Relaxed structures from a DFT study of S substituting for Co at the Σ5 (310)[001] symmetric tilt grain boundary in fluorite CoSi2

They can include metastable forms and reference structures, such as a clean host or a free molecule. Learned potentials proposed many of the starting structures, and made any amorphous part.

A periodic cell (57 Co, 1 S and 116 Si atoms), relaxed in r2SCAN with the first 30 atoms held:
174
Lattice="10.6311 0 0 0 8.4046 0 0 0 24.8159" pbc="T T T"
Co 2.725 0.786 0.029
Si 3.656 7.072 0.006
Co 8.019 0.847 0.064
Si 0.061 6.964 0.959
Si 1.296 2.67 1.147
Si 9.299 2.707 1.142
Si 6.72 2.503 1.173
Si 3.938 2.69 1.153
Co 5.468 6.508 1.215
Co 7.831 4.404 1.833
Si 4.041 0.046 1.969
Si 6.635 0.032 1.978
Si 9.235 0.237 1.963
Si 1.421 0.259 1.953
Co 2.629 4.325 1.968
Co 8.079 4.057 22.852
Si 1.355 8.123 22.975
Si 9.35 8.109 22.986
Si 1.401 2.174 23.518
Si 9.254 2.189 23.509
Co 5.449 6.568 23.541
Si 6.733 2.352 23.583
Si 3.936 2.537 23.591
Co 0.077 6.292 23.7
Co 10.608 3.738 24.37
Si 6.377 4.64 24.621
Co 4.04 4.792 24.641
Si 8.87 5.306 24.746
Si 1.798 5.151 24.792
Si 7.248 7.15 24.793
Co 5.314 1.775 2.715
Co 10.607 1.856 2.795
Si 1.361 6 2.805
Si 9.257 6.005 2.768
Si 3.969 5.973 2.862
Si 6.683 6.011 2.996
Si 6.607 3.49 3.635
Si 9.242 3.54 3.598
Co 2.658 7.721 3.626
Si 1.334 3.516 3.651
Si 3.988 3.477 3.656
Co 8 7.728 3.666
Co 10.603 5.204 4.427
Si 1.324 0.997 4.475
Si 3.995 0.985 4.488
Si 6.622 0.98 4.493
Si 9.305 1.011 4.487
Co 5.299 5.159 4.54
Co 2.664 2.659 5.322
Co 7.946 2.68 5.29
Si 1.323 6.869 5.311
Si 3.977 6.868 5.328
Si 9.307 6.879 5.333
Si 6.636 6.878 5.358
Co 0.004 0.156 6.14
Si 1.335 4.375 6.12
Si 9.292 4.36 6.121
Co 5.301 0.147 6.191
Si 3.96 4.339 6.19
Si 6.642 4.349 6.186
Si 1.338 1.825 7.001
Si 3.964 1.83 7.038
Si 9.292 1.846 6.96
Si 6.617 1.857 6.997
Co 2.654 6.047 7.026
Co 7.973 6.038 7.019
Co 0.02 3.533 7.783
Si 1.314 7.726 7.814
Si 9.286 7.751 7.795
Co 5.304 3.546 7.878
Si 4.002 7.696 7.874
Si 6.616 7.691 7.873
Si 9.34 5.216 8.623
Co 2.621 0.944 8.741
Co 7.936 1.005 8.669
Si 1.302 5.224 8.664
Si 3.944 5.191 8.706
Si 6.702 5.167 8.671
Si 9.312 2.688 9.383
Si 1.289 2.676 9.501
Si 3.91 2.717 9.463
Co 10.611 7.031 9.537
Si 6.623 2.731 9.574
Co 5.362 6.806 9.695
Si 3.966 0.104 10.337
Si 6.564 0.255 10.288
Si 9.378 0.347 10.25
Co 2.556 4.334 10.437
Co 8.163 4.306 10.398
Si 1.308 0.258 10.557
Si 9.396 6.004 11.026
Co 5.144 1.874 11.136
Si 6.532 5.615 11.143
Si 1.338 6.158 11.104
Si 3.86 6.065 11.173
Co 10.511 2.027 11.267
Co 0.089 4.502 12.009
Si 4.228 3.811 12.216
Si 1.8 3.006 12.295
Co 6.554 3.619 12.274
Si 3.354 1.225 12.379
Si 6.935 1.335 12.437
Si 8.79 3.12 12.414
Co 2.576 7.519 12.481
S 8.35 7.147 12.696
Si 10.588 1.397 13.369
Co 5.068 1.976 13.624
Si 6.556 5.488 13.615
Si 1.357 5.675 13.569
Si 3.878 5.901 13.586
Si 9.512 5.391 13.67
Co 2.786 3.982 14.248
Si 6.468 0.15 14.443
Co 7.978 3.98 14.412
Si 1.393 8.129 14.399
Si 3.951 8.383 14.385
Si 9.345 8.141 14.549
Co 5.349 6.663 15.067
Si 1.358 2.384 15.206
Si 9.299 2.377 15.258
Co 0.042 6.487 15.258
Si 6.598 2.442 15.35
Si 3.925 2.411 15.454
Co 7.972 0.666 16.039
Co 2.624 0.663 16.095
Si 1.42 4.834 16.062
Si 4.023 4.936 16.062
Si 6.644 4.928 16.11
Si 9.268 4.856 16.127
Co 0.034 3.191 16.88
Si 1.333 7.383 16.948
Si 4.018 7.42 16.913
Si 6.632 7.41 16.918
Co 5.305 3.271 17.004
Si 9.313 7.381 16.957
Co 2.705 5.737 17.742
Si 1.333 1.515 17.78
Si 3.985 1.526 17.801
Si 6.646 1.541 17.772
Si 9.303 1.523 17.752
Co 7.953 5.742 17.774
Si 1.352 4.046 18.571
Si 9.304 4.029 18.567
Co 0.005 8.249 18.6
Co 5.328 8.252 18.609
Si 3.98 4.066 18.665
Si 6.648 4.076 18.654
Co 7.977 2.371 19.441
Si 1.358 6.567 19.439
Si 9.303 6.572 19.447
Co 2.656 2.358 19.455
Si 3.995 6.579 19.483
Si 6.656 6.584 19.488
Si 9.302 0.689 20.244
Co 10.623 4.869 20.227
Si 1.357 0.657 20.268
Si 4.012 0.704 20.31
Si 6.639 0.71 20.294
Co 5.311 4.893 20.357
Si 1.275 3.153 21.079
Si 3.924 3.242 21.126
Si 6.696 3.239 21.127
Si 9.332 3.171 21.095
Co 2.676 7.434 21.185
Co 8.024 7.462 21.169
Si 1.321 5.744 21.861
Si 6.737 5.708 21.913
Si 9.334 5.722 21.923
Co 10.63 1.366 21.969
Co 5.316 1.624 22.041
Si 3.955 5.657 22.073
Co 2.452 4.038 22.785
Si 4.029 8.317 22.79
Si 6.658 8.32 22.76

A periodic cell (57 Co, 1 S and 116 Si atoms), relaxed in r2SCAN with the first 30 atoms held:
174
Lattice="10.6311 0 0 0 8.4046 0 0 0 24.8159" pbc="T T T"
Co 2.725 0.786 0.029
Si 3.656 7.072 0.006
Co 8.019 0.847 0.064
Si 0.061 6.964 0.959
Si 1.296 2.67 1.147
Si 9.299 2.707 1.142
Si 6.72 2.503 1.173
Si 3.938 2.69 1.153
Co 5.468 6.508 1.215
Co 7.831 4.404 1.833
Si 4.041 0.046 1.969
Si 6.635 0.032 1.978
Si 9.235 0.237 1.963
Si 1.421 0.259 1.953
Co 2.629 4.325 1.968
Co 8.079 4.057 22.852
Si 1.355 8.123 22.975
Si 9.35 8.109 22.986
Si 1.401 2.174 23.518
Si 9.254 2.189 23.509
Co 5.449 6.568 23.541
Si 6.733 2.352 23.583
Si 3.936 2.537 23.591
Co 0.077 6.292 23.7
Co 10.608 3.738 24.37
Si 6.377 4.64 24.621
Co 4.04 4.792 24.641
Si 8.87 5.306 24.746
Si 1.798 5.151 24.792
Si 7.248 7.15 24.793
Co 5.311 1.774 2.715
Co 10.603 1.853 2.797
Si 1.35 5.989 2.809
Si 9.254 6 2.767
Si 3.969 5.968 2.863
Si 6.675 6.003 2.997
Si 1.331 3.508 3.649
Si 6.605 3.481 3.639
Si 9.228 3.528 3.604
Co 2.648 7.711 3.625
Si 3.975 3.465 3.659
Co 7.995 7.722 3.663
Co 10.587 5.186 4.43
Si 1.305 0.979 4.477
Si 3.986 0.976 4.479
Si 6.611 0.968 4.494
Si 9.294 1.004 4.49
Co 5.292 5.142 4.541
Co 2.645 2.638 5.325
Co 7.934 2.662 5.299
Si 3.961 6.847 5.33
Si 1.305 6.856 5.304
Si 9.287 6.86 5.335
Si 6.622 6.865 5.351
Co 10.607 0.138 6.145
Si 1.304 4.344 6.118
Si 9.271 4.344 6.131
Co 5.287 0.131 6.18
Si 3.951 4.314 6.182
Si 6.624 4.324 6.198
Si 1.306 1.807 6.998
Si 3.946 1.797 7.032
Si 6.612 1.821 7.017
Si 9.263 1.819 6.995
Co 2.623 6.004 7.006
Co 7.95 6.024 7.009
Co 10.622 3.514 7.8
Si 1.302 7.696 7.791
Si 3.962 7.673 7.844
Si 9.25 7.733 7.814
Co 5.281 3.501 7.881
Si 6.589 7.668 7.875
Si 9.317 5.213 8.633
Co 2.589 0.917 8.72
Co 7.915 0.961 8.713
Si 3.902 5.137 8.685
Si 6.661 5.144 8.668
Si 1.282 5.201 8.665
Si 9.282 2.634 9.424
Si 1.287 2.652 9.477
Si 3.891 2.666 9.457
Co 10.605 7.02 9.508
Si 6.61 2.698 9.595
Co 5.256 6.762 9.601
Si 3.932 0.076 10.332
Si 6.544 0.096 10.318
Co 8.105 4.318 10.333
Co 2.558 4.3 10.447
Si 1.25 0.256 10.527
Si 9.239 0.258 10.487
Si 1.294 6.138 11.047
Si 9.18 6.184 10.998
Co 5.137 1.843 11.139
Si 6.624 5.812 11.135
Si 3.857 6.029 11.163
Co 10.555 2.092 11.267
Co 10.517 4.74 12.165
Co 7.759 7.608 12.214
Si 8.777 3.188 12.308
Co 6.55 3.614 12.279
Si 4.207 3.752 12.266
Si 3.359 1.217 12.396
Si 6.977 1.33 12.362
Si 1.736 3.069 12.368
Co 2.558 7.495 12.466
Si 10.519 1.414 13.332
Si 1.401 5.691 13.447
Si 9.101 5.968 13.419
Si 6.599 5.686 13.519
Co 5.189 1.808 13.616
Si 3.916 5.9 13.581
Si 8.944 8.274 14.114
Co 2.702 4.081 14.316
Si 1.532 8.364 14.265
Co 8.1 4.191 14.354
Si 4.023 8.367 14.401
Si 6.509 8.393 14.364
Co 5.319 6.627 15.128
Si 1.369 2.401 15.194
Si 9.289 2.431 15.205
Si 6.674 2.5 15.217
S 0.202 6.625 15.276
Si 3.975 2.44 15.373
Co 8.01 0.683 15.982
Co 2.636 0.688 16.057
Si 1.541 4.779 16.149
Si 9.232 4.818 16.136
Si 4.061 4.936 16.08
Si 6.656 4.955 16.063
Co 0.051 3.275 16.845
Co 5.366 3.271 16.942
Si 4.052 7.446 16.924
Si 6.616 7.449 16.898
Si 1.504 7.477 17.087
Si 9.194 7.537 17.051
Si 6.681 1.555 17.717
Si 9.327 1.59 17.723
Co 8.011 5.79 17.723
Si 1.348 1.583 17.759
Si 4.013 1.562 17.761
Co 2.726 5.75 17.77
Co 0.027 8.266 18.545
Si 1.371 4.063 18.614
Si 4.029 4.062 18.635
Si 6.678 4.102 18.617
Si 9.315 4.065 18.581
Co 5.345 8.285 18.604
Co 2.676 2.374 19.438
Co 7.997 2.393 19.417
Si 1.368 6.581 19.475
Si 4.027 6.601 19.5
Si 6.679 6.607 19.464
Si 9.324 6.596 19.466
Si 9.322 0.702 20.225
Co 0.001 4.884 20.229
Si 1.363 0.676 20.258
Si 4.028 0.72 20.304
Si 6.656 0.735 20.289
Co 5.342 4.905 20.329
Si 1.29 3.155 21.08
Si 6.706 3.243 21.115
Si 9.34 3.178 21.095
Si 3.948 3.255 21.116
Co 2.684 7.449 21.187
Co 8.036 7.475 21.162
Si 6.747 5.72 21.907
Si 9.335 5.727 21.928
Si 1.335 5.75 21.875
Co 0.002 1.37 21.962
Co 5.323 1.631 22.04
Si 3.968 5.664 22.058
Co 2.465 4.039 22.78
Si 4.037 8.326 22.793
Si 6.661 8.32 22.754

A periodic cell (57 Co, 1 S and 116 Si atoms), relaxed in r2SCAN with the first 30 atoms held:
174
Lattice="10.6311 0 0 0 8.4046 0 0 0 24.8159" pbc="T T T"
Co 2.725 0.786 0.029
Si 3.656 7.072 0.006
Co 8.019 0.847 0.064
Si 0.061 6.964 0.959
Si 1.296 2.67 1.147
Si 9.299 2.707 1.142
Si 6.72 2.503 1.173
Si 3.938 2.69 1.153
Co 5.468 6.508 1.215
Co 7.831 4.404 1.833
Si 4.041 0.046 1.969
Si 6.635 0.032 1.978
Si 9.235 0.237 1.963
Si 1.421 0.259 1.953
Co 2.629 4.325 1.968
Co 8.079 4.057 22.852
Si 1.355 8.123 22.975
Si 9.35 8.109 22.986
Si 1.401 2.174 23.518
Si 9.254 2.189 23.509
Co 5.449 6.568 23.541
Si 6.733 2.352 23.583
Si 3.936 2.537 23.591
Co 0.077 6.292 23.7
Co 10.608 3.738 24.37
Si 6.377 4.64 24.621
Co 4.04 4.792 24.641
Si 8.87 5.306 24.746
Si 1.798 5.151 24.792
Si 7.248 7.15 24.793
Co 5.311 1.775 2.719
Co 10.601 1.852 2.798
Si 1.348 5.992 2.816
Si 9.254 6.003 2.776
Si 3.964 5.973 2.861
Si 6.679 6.005 2.995
Si 1.31 3.525 3.643
Si 6.609 3.482 3.642
Si 9.239 3.537 3.608
Co 2.643 7.715 3.626
Si 3.969 3.469 3.661
Co 7.999 7.721 3.671
Co 10.587 5.202 4.448
Si 1.295 0.975 4.488
Si 3.97 0.991 4.481
Si 6.624 0.98 4.487
Si 9.301 0.999 4.5
Co 5.291 5.148 4.54
Co 2.603 2.659 5.315
Co 7.962 2.669 5.303
Si 1.301 6.873 5.33
Si 3.955 6.859 5.324
Si 6.63 6.866 5.35
Si 9.286 6.87 5.368
Co 5.293 0.142 6.169
Co 10.601 0.152 6.181
Si 3.908 4.343 6.156
Si 6.647 4.337 6.174
Si 1.275 4.356 6.172
Si 9.286 4.351 6.162
Si 1.283 1.843 7.024
Si 3.928 1.816 6.977
Si 6.636 1.83 6.985
Si 9.274 1.841 7.034
Co 2.62 6.037 7.032
Co 7.949 6.018 7.04
Co 5.262 3.522 7.795
Si 3.961 7.702 7.812
Si 6.621 7.695 7.821
Co 10.584 3.537 7.906
Si 1.276 7.716 7.868
Si 9.275 7.719 7.873
Co 2.615 0.975 8.704
Co 7.947 0.978 8.74
Si 1.336 5.173 8.714
Si 3.958 5.197 8.672
Si 6.588 5.188 8.664
Si 9.208 5.159 8.737
Si 3.939 2.69 9.411
Si 6.527 2.66 9.438
Si 1.307 2.706 9.545
Si 9.229 2.693 9.582
Co 10.588 6.861 9.555
Co 5.313 6.893 9.651
Si 6.495 0.287 10.207
Si 3.929 0.193 10.269
Si 1.25 0.193 10.466
Si 9.337 0.182 10.48
Co 7.693 4.248 10.481
Co 2.744 4.291 10.468
Si 1.343 6.123 11.132
Si 3.73 6.256 11.095
Si 6.951 6.294 11.097
Si 9.37 5.866 11.174
Co 10.62 2.003 11.276
Co 5.344 4.996 11.775
S 7 0.858 12.245
Si 9.071 3.43 12.167
Si 3.613 1.096 12.319
Si 1.89 2.841 12.264
Co 0.392 4.535 12.275
Co 2.554 7.529 12.525
Si 6.703 3.408 12.594
Co 8.215 7.417 12.56
Si 4.169 3.401 12.746
Si 10.566 1.384 13.359
Co 5.428 1.649 13.538
Si 6.707 5.806 13.547
Si 4.01 5.852 13.528
Si 9.458 5.713 13.636
Si 1.419 5.875 13.688
Co 8.062 4.049 14.29
Co 2.632 4.063 14.281
Si 1.407 8.233 14.435
Si 4.025 8.304 14.392
Si 9.285 8.139 14.483
Si 6.692 8.27 14.469
Si 1.384 2.4 15.217
Si 4.046 2.436 15.238
Si 9.319 2.388 15.227
Co 5.346 6.615 15.173
Si 6.704 2.43 15.271
Co 0.056 6.6 15.337
Si 4.003 4.917 16.036
Si 6.699 4.914 16.033
Co 2.71 0.724 16.055
Co 8.007 0.696 16.082
Si 1.39 4.888 16.098
Si 9.324 4.894 16.09
Co 0.039 3.197 16.878
Co 5.349 3.267 16.905
Si 4.041 7.437 16.93
Si 6.65 7.428 16.938
Si 1.405 7.444 16.961
Si 9.319 7.419 16.974
Si 4.033 1.561 17.75
Si 1.377 1.539 17.755
Si 9.332 1.544 17.763
Si 6.657 1.554 17.756
Co 2.722 5.748 17.755
Co 7.976 5.741 17.755
Si 9.313 4.042 18.557
Si 1.373 4.051 18.563
Si 4.022 4.064 18.61
Si 6.656 4.075 18.61
Co 0.044 8.271 18.598
Co 5.342 8.274 18.631
Co 2.691 2.369 19.435
Co 7.984 2.383 19.438
Si 1.373 6.578 19.444
Si 9.323 6.586 19.435
Si 4.014 6.588 19.484
Si 6.673 6.587 19.471
Si 9.319 0.697 20.233
Co 0.006 4.873 20.219
Si 1.38 0.677 20.266
Si 4.023 0.717 20.311
Si 6.655 0.724 20.299
Co 5.329 4.893 20.333
Si 1.295 3.157 21.064
Si 3.942 3.25 21.115
Si 6.702 3.244 21.12
Si 9.34 3.178 21.09
Co 2.685 7.443 21.185
Co 8.037 7.467 21.159
Si 1.33 5.748 21.857
Si 6.743 5.713 21.903
Si 9.342 5.721 21.912
Co 0.004 1.371 21.965
Co 5.322 1.629 22.044
Si 3.965 5.659 22.056
Co 2.461 4.039 22.777
Si 4.035 8.323 22.791
Si 6.662 8.316 22.753

A periodic cell (58 Co and 116 Si atoms), relaxed in r2SCAN with the first 30 atoms held:
174
Lattice="10.6311 0 0 0 8.4046 0 0 0 24.8159" pbc="T T T"
Co 2.725 0.786 0.029
Si 3.656 7.072 0.006
Co 8.019 0.847 0.064
Si 0.061 6.964 0.959
Si 1.296 2.67 1.147
Si 9.299 2.707 1.142
Si 6.72 2.503 1.173
Si 3.938 2.69 1.153
Co 5.468 6.508 1.215
Co 7.831 4.404 1.833
Si 4.041 0.046 1.969
Si 6.635 0.032 1.978
Si 9.235 0.237 1.963
Si 1.421 0.259 1.953
Co 2.629 4.325 1.968
Co 8.079 4.057 22.852
Si 1.355 8.123 22.975
Si 9.35 8.109 22.986
Si 1.401 2.174 23.518
Si 9.254 2.189 23.509
Co 5.449 6.568 23.541
Si 6.733 2.352 23.583
Si 3.936 2.537 23.591
Co 0.077 6.292 23.7
Co 10.608 3.738 24.37
Si 6.377 4.64 24.621
Co 4.04 4.792 24.641
Si 8.87 5.306 24.746
Si 1.798 5.151 24.792
Si 7.248 7.15 24.793
Co 5.311 1.776 2.724
Co 10.6 1.851 2.801
Si 1.348 5.99 2.822
Si 9.251 6 2.779
Si 3.969 5.969 2.87
Si 6.671 6.001 3.004
Si 9.231 3.529 3.621
Co 2.643 7.716 3.631
Si 1.319 3.517 3.651
Si 3.968 3.468 3.667
Si 6.612 3.478 3.656
Co 7.996 7.721 3.675
Co 10.584 5.195 4.45
Si 1.294 0.976 4.495
Si 3.979 0.981 4.492
Si 6.618 0.972 4.499
Si 9.299 0.998 4.503
Co 5.291 5.14 4.561
Co 2.618 2.65 5.327
Co 7.951 2.656 5.326
Si 1.303 6.866 5.334
Si 3.958 6.856 5.332
Si 6.628 6.863 5.364
Si 9.279 6.861 5.37
Co 5.298 0.132 6.19
Co 10.598 0.144 6.181
Si 3.933 4.319 6.188
Si 6.622 4.315 6.206
Si 9.277 4.349 6.163
Si 1.286 4.353 6.159
Si 1.284 1.833 7.025
Si 3.923 1.797 7.002
Si 6.645 1.798 7.027
Si 9.266 1.824 7.046
Co 2.631 6.024 7.034
Co 7.933 6.014 7.042
Si 3.961 7.696 7.833
Co 5.263 3.473 7.875
Co 10.599 3.539 7.883
Si 1.278 7.706 7.863
Si 6.624 7.71 7.891
Si 9.254 7.715 7.859
Co 2.598 0.963 8.728
Si 1.319 5.184 8.705
Si 3.954 5.188 8.686
Si 6.592 5.176 8.675
Si 9.222 5.171 8.724
Co 7.957 0.963 8.786
Si 6.545 2.647 9.504
Si 3.887 2.683 9.452
Si 9.271 2.713 9.521
Co 10.571 6.897 9.548
Si 1.282 2.69 9.552
Co 5.309 6.875 9.659
Si 3.945 0.164 10.281
Si 6.63 0.127 10.485
Si 1.235 0.214 10.489
Co 2.689 4.304 10.455
Co 7.769 4.275 10.453
Si 9.34 0.136 10.601
Si 1.338 6.15 11.109
Si 3.737 6.223 11.099
Si 6.932 6.23 11.108
Co 7.844 1.825 11.186
Si 9.36 5.893 11.154
Co 10.567 2.029 11.312
Co 5.346 4.957 11.805
Si 1.857 2.897 12.235
Co 0.352 4.588 12.248
Si 3.582 1.11 12.308
Si 9.057 3.448 12.352
Co 8.117 7.526 12.447
Co 2.558 7.548 12.478
Si 6.697 3.285 12.629
Si 4.159 3.387 12.754
Si 10.614 1.435 13.407
Co 5.4 1.607 13.494
Si 6.69 5.814 13.54
Si 4.013 5.852 13.532
Si 9.414 5.785 13.612
Si 1.414 5.888 13.663
Co 2.629 4.075 14.277
Co 8.053 4.122 14.321
Si 6.711 8.302 14.304
Si 1.431 8.244 14.411
Si 9.246 8.181 14.402
Si 4.056 8.291 14.363
Si 1.4 2.415 15.239
Si 4.056 2.425 15.205
Si 6.704 2.425 15.195
Si 9.304 2.432 15.225
Co 5.346 6.608 15.183
Co 0.044 6.638 15.294
Co 2.731 0.724 16.035
Co 8.008 0.715 16.049
Si 3.999 4.921 16.03
Si 6.695 4.927 16.044
Si 1.375 4.915 16.081
Si 9.331 4.93 16.091
Co 0.037 3.218 16.877
Co 5.35 3.256 16.864
Si 4.047 7.441 16.922
Si 6.656 7.45 16.885
Si 9.314 7.442 16.945
Si 1.401 7.454 16.938
Si 1.38 1.545 17.733
Si 4.037 1.565 17.74
Si 6.664 1.56 17.729
Si 9.326 1.555 17.741
Co 2.714 5.756 17.744
Co 7.977 5.767 17.754
Si 1.376 4.061 18.559
Si 4.029 4.065 18.585
Si 6.653 4.081 18.583
Si 9.306 4.058 18.55
Co 0.044 8.283 18.579
Co 5.351 8.283 18.616
Co 2.692 2.374 19.421
Co 7.982 2.391 19.425
Si 1.37 6.588 19.435
Si 9.328 6.599 19.426
Si 4.016 6.595 19.469
Si 6.672 6.597 19.461
Si 9.321 0.707 20.22
Co 0.006 4.879 20.214
Si 1.378 0.684 20.254
Si 4.028 0.72 20.299
Si 6.657 0.73 20.29
Co 5.33 4.894 20.318
Si 1.297 3.159 21.059
Si 6.702 3.247 21.113
Si 9.339 3.181 21.084
Si 3.942 3.251 21.105
Co 2.686 7.449 21.177
Co 8.04 7.472 21.155
Si 6.739 5.716 21.894
Si 9.341 5.724 21.909
Si 1.332 5.752 21.853
Co 0.004 1.372 21.962
Co 5.322 1.63 22.039
Si 3.97 5.662 22.046
Si 6.663 8.316 22.749
Co 2.464 4.041 22.772
Si 4.035 8.322 22.787

A slab (57 Co, 1 S and 116 Si atoms, net moment 0.9 μB), relaxed in r2SCAN with the first 30 atoms held:
174
Lattice="10.6311 0 0 0 8.4046 0 0 0 37.41" pbc="T T F"
Co 8.067 4.074 16.045
Si 1.344 8.139 16.164
Si 9.346 8.125 16.172
Si 1.404 2.187 16.713
Si 9.239 2.201 16.705
Co 5.44 6.574 16.734
Si 6.723 2.365 16.77
Si 3.931 2.54 16.78
Co 0.066 6.302 16.896
Co 10.599 3.744 17.556
Si 6.369 4.648 17.812
Co 4.032 4.795 17.834
Si 8.862 5.316 17.937
Co 2.718 0.79 18.036
Si 1.79 5.16 17.973
Si 3.649 7.077 18.015
Si 7.239 7.159 17.986
Co 8.003 0.861 18.071
Si 0.05 6.97 18.975
Si 9.291 2.719 19.149
Si 6.713 2.516 19.182
Si 1.285 2.681 19.154
Si 3.923 2.696 19.159
Co 5.461 6.512 19.225
Co 7.825 4.416 19.842
Si 6.624 0.042 19.986
Si 4.031 0.055 19.976
Si 9.226 0.244 19.969
Si 1.411 0.268 19.961
Co 2.617 4.339 19.97
Si 10.627 1.451 6.478
S 5.337 1.214 6.559
Si 9.402 5.749 6.803
Si 3.97 5.644 6.877
Si 1.231 5.745 6.862
Si 9.236 8.171 7.528
Co 2.599 4.104 7.573
Co 8.001 4.104 7.588
Si 1.38 8.195 7.569
Si 3.945 8.164 7.61
Si 6.72 8.155 7.647
Co 5.335 6.567 8.335
Si 1.287 2.398 8.408
Si 9.312 2.432 8.396
Si 3.902 2.483 8.45
Si 6.727 2.456 8.476
Co 10.626 6.649 8.55
Co 2.711 0.719 9.185
Co 7.956 0.731 9.216
Si 6.668 4.933 9.236
Si 1.335 4.927 9.287
Si 3.969 4.915 9.27
Si 9.284 4.932 9.261
Co 5.313 3.212 10.041
Co 10.622 3.244 10.083
Si 4.028 7.422 10.092
Si 6.634 7.432 10.108
Si 1.371 7.473 10.129
Si 9.28 7.478 10.147
Si 3.988 1.545 10.931
Si 1.341 1.551 10.9
Si 6.648 1.555 10.943
Si 9.303 1.557 10.924
Co 2.694 5.772 10.955
Co 7.95 5.766 10.952
Si 1.348 4.069 11.762
Si 4.003 4.063 11.774
Si 6.622 4.073 11.758
Si 9.278 4.064 11.753
Co 0.019 8.294 11.8
Co 5.319 8.272 11.781
Co 2.665 2.375 12.599
Co 7.963 2.394 12.617
Si 1.348 6.599 12.637
Si 9.305 6.607 12.621
Si 3.992 6.596 12.679
Si 6.654 6.601 12.664
Si 9.294 0.718 13.429
Co 10.616 4.895 13.415
Si 1.367 0.692 13.454
Si 4.011 0.726 13.481
Si 6.627 0.729 13.474
Co 5.312 4.892 13.491
Si 1.28 3.172 14.245
Si 9.322 3.194 14.276
Si 3.925 3.251 14.288
Si 6.687 3.254 14.302
Co 8.015 7.484 14.348
Co 2.674 7.46 14.376
Si 6.713 5.719 15.081
Si 9.318 5.746 15.104
Si 1.325 5.76 15.054
Co 10.624 1.395 15.157
Co 5.309 1.635 15.225
Si 3.966 5.67 15.231
Si 6.65 8.329 15.946
Co 2.463 4.047 15.959
Si 4.025 8.331 15.983
Co 5.304 1.787 20.725
Co 10.595 1.866 20.807
Si 1.343 6.003 20.831
Si 9.252 6.01 20.798
Si 3.96 5.982 20.881
Si 6.673 6.018 21.014
Si 9.229 3.545 21.624
Co 2.645 7.728 21.643
Si 1.321 3.53 21.663
Si 3.979 3.489 21.664
Si 6.601 3.497 21.659
Co 7.99 7.737 21.681
Si 1.309 1.005 22.491
Si 3.985 0.997 22.503
Si 6.614 0.993 22.511
Si 9.291 1.024 22.508
Co 10.588 5.203 22.469
Co 5.29 5.163 22.566
Co 2.651 2.677 23.328
Co 7.937 2.689 23.323
Si 1.318 6.87 23.339
Si 3.961 6.873 23.354
Si 6.624 6.886 23.379
Si 9.28 6.878 23.367
Co 5.293 0.154 24.202
Co 10.616 0.16 24.159
Si 3.959 4.335 24.221
Si 6.621 4.341 24.232
Si 1.303 4.363 24.171
Si 9.281 4.356 24.18
Si 1.31 1.843 24.989
Si 9.273 1.843 25.01
Si 3.982 1.857 25.026
Si 6.615 1.854 25.036
Co 7.934 6.031 25.048
Co 2.648 6.024 25.055
Si 1.357 7.763 25.808
Si 9.239 7.757 25.817
Co 5.295 3.547 25.937
Co 10.622 3.508 25.879
Si 3.973 7.72 25.892
Si 6.587 7.698 25.916
Co 2.644 1.032 26.689
Co 7.925 0.999 26.708
Si 1.308 5.205 26.722
Si 9.295 5.204 26.677
Si 3.903 5.182 26.776
Si 6.67 5.194 26.771
Co 10.626 6.972 27.404
Si 9.303 2.638 27.535
Si 1.286 2.66 27.563
Si 3.955 2.694 27.564
Si 6.65 2.716 27.612
Co 5.242 6.834 27.667
Si 1.266 0.211 28.345
Si 6.637 0.118 28.397
Si 3.932 0.202 28.386
Si 9.239 0.172 28.419
Co 8.12 4.363 28.448
Co 2.523 4.349 28.565
Si 9.394 6.151 29.03
Si 1.229 6.142 29.167
Co 5.305 1.801 29.27
Co 10.579 1.845 29.3
Si 6.542 5.894 29.251
Si 3.79 6.162 29.255
Si 4.199 3.628 29.944
Co 10.581 4.326 30.05
Co 2.516 7.827 30.05
Si 8.759 2.902 30.14
Co 7.923 7.539 30.075
Si 1.772 2.871 30.151
Co 6.561 3.64 30.224
Si 6.991 1.157 30.644
Si 3.637 1.241 30.692
Si 8.254 5.232 30.915
